Relaxed surfaces of TcZn2Ti3 (P-3m1)

Miller indices refer to the conventional cell with roughly a = 4.4 Å, c = 5.4 Å. A slab's termination, or an adsorbate's site, needn't be the most stable one. Unless it was free, the lattice is the bulk crystal's, which may come from another functional.

A (11-20) slab (4 Tc, 12 Ti and 8 Zn atoms), relaxed in r2SCAN:
24
Lattice="5.4058 0 0 0 7.6126 0 0 0 21.2927" pbc="T T F"
Ti 2.703 0 7.335
Zn 3.617 2.55 7.333
Zn 1.789 5.062 7.333
Ti 0.885 2.42 7.373
Ti 4.521 5.193 7.373
Tc 0 0 7.542
Ti 4.504 1.252 9.542
Tc 0 3.806 9.466
Ti 2.703 3.806 9.488
Ti 0.901 6.361 9.542
Zn 1.773 1.267 9.596
Zn 3.633 6.346 9.596
Zn 3.633 2.54 11.697
Zn 1.773 5.073 11.697
Tc 0 0 11.827
Ti 2.703 0 11.804
Ti 0.901 2.555 11.751
Ti 4.504 5.058 11.751
Tc 0 3.806 13.75
Ti 4.521 1.387 13.92
Ti 0.885 6.226 13.92
Zn 1.789 1.256 13.96
Ti 2.703 3.806 13.958
Zn 3.617 6.356 13.96

A (11-20) slab with F added as an adsorbate (1 F, 4 Tc, 12 Ti and 8 Zn atoms), relaxed in r2SCAN with the first 12 atoms held:
25
Lattice="5.4058 0 0 0 7.6126 0 0 0 21.2927" pbc="T T F"
Ti 2.703 0 6.085
Ti 0.885 2.42 6.123
Zn 3.617 2.55 6.083
Zn 1.789 5.062 6.083
Ti 4.521 5.193 6.123
Tc 0 0 6.292
Tc 0 3.806 8.216
Ti 2.703 3.806 8.238
Zn 1.773 1.267 8.346
Ti 4.504 1.252 8.292
Zn 3.633 6.346 8.346
Ti 0.901 6.361 8.292
Ti 2.704 0 10.514
Zn 3.649 2.506 10.492
Ti 0.899 2.575 10.489
Ti 4.511 5.037 10.489
Zn 1.761 5.107 10.491
Tc 0 0 10.565
Tc 0.005 3.808 12.496
Zn 1.944 1.323 12.603
Zn 3.475 6.295 12.604
Ti 2.708 3.809 12.708
Ti 4.615 1.341 12.759
Ti 0.8 6.275 12.755
F 0.018 0.008 14.028

A (11-20) slab with F added as an adsorbate (1 F, 4 Tc, 12 Ti and 8 Zn atoms), relaxed in r2SCAN with the first 12 atoms held:
25
Lattice="5.4058 0 0 0 7.6126 0 0 0 21.2927" pbc="T T F"
Ti 2.703 0 6.085
Ti 0.885 2.42 6.123
Zn 3.617 2.55 6.083
Zn 1.789 5.062 6.083
Ti 4.521 5.193 6.123
Tc 0 0 6.292
Tc 0 3.806 8.216
Ti 2.703 3.806 8.238
Zn 1.773 1.267 8.346
Ti 4.504 1.252 8.292
Zn 3.633 6.346 8.346
Ti 0.901 6.361 8.292
Tc 0 0 10.548
Ti 2.703 0 10.516
Ti 0.855 2.585 10.474
Zn 3.559 2.567 10.513
Zn 1.847 5.045 10.513
Ti 4.55 5.027 10.474
Tc 0 3.806 12.43
Zn 1.785 1.291 12.615
Ti 4.531 1.312 12.64
Ti 0.874 6.301 12.64
Zn 3.621 6.321 12.615
Ti 2.703 3.806 13.055
F 2.703 3.806 14.829
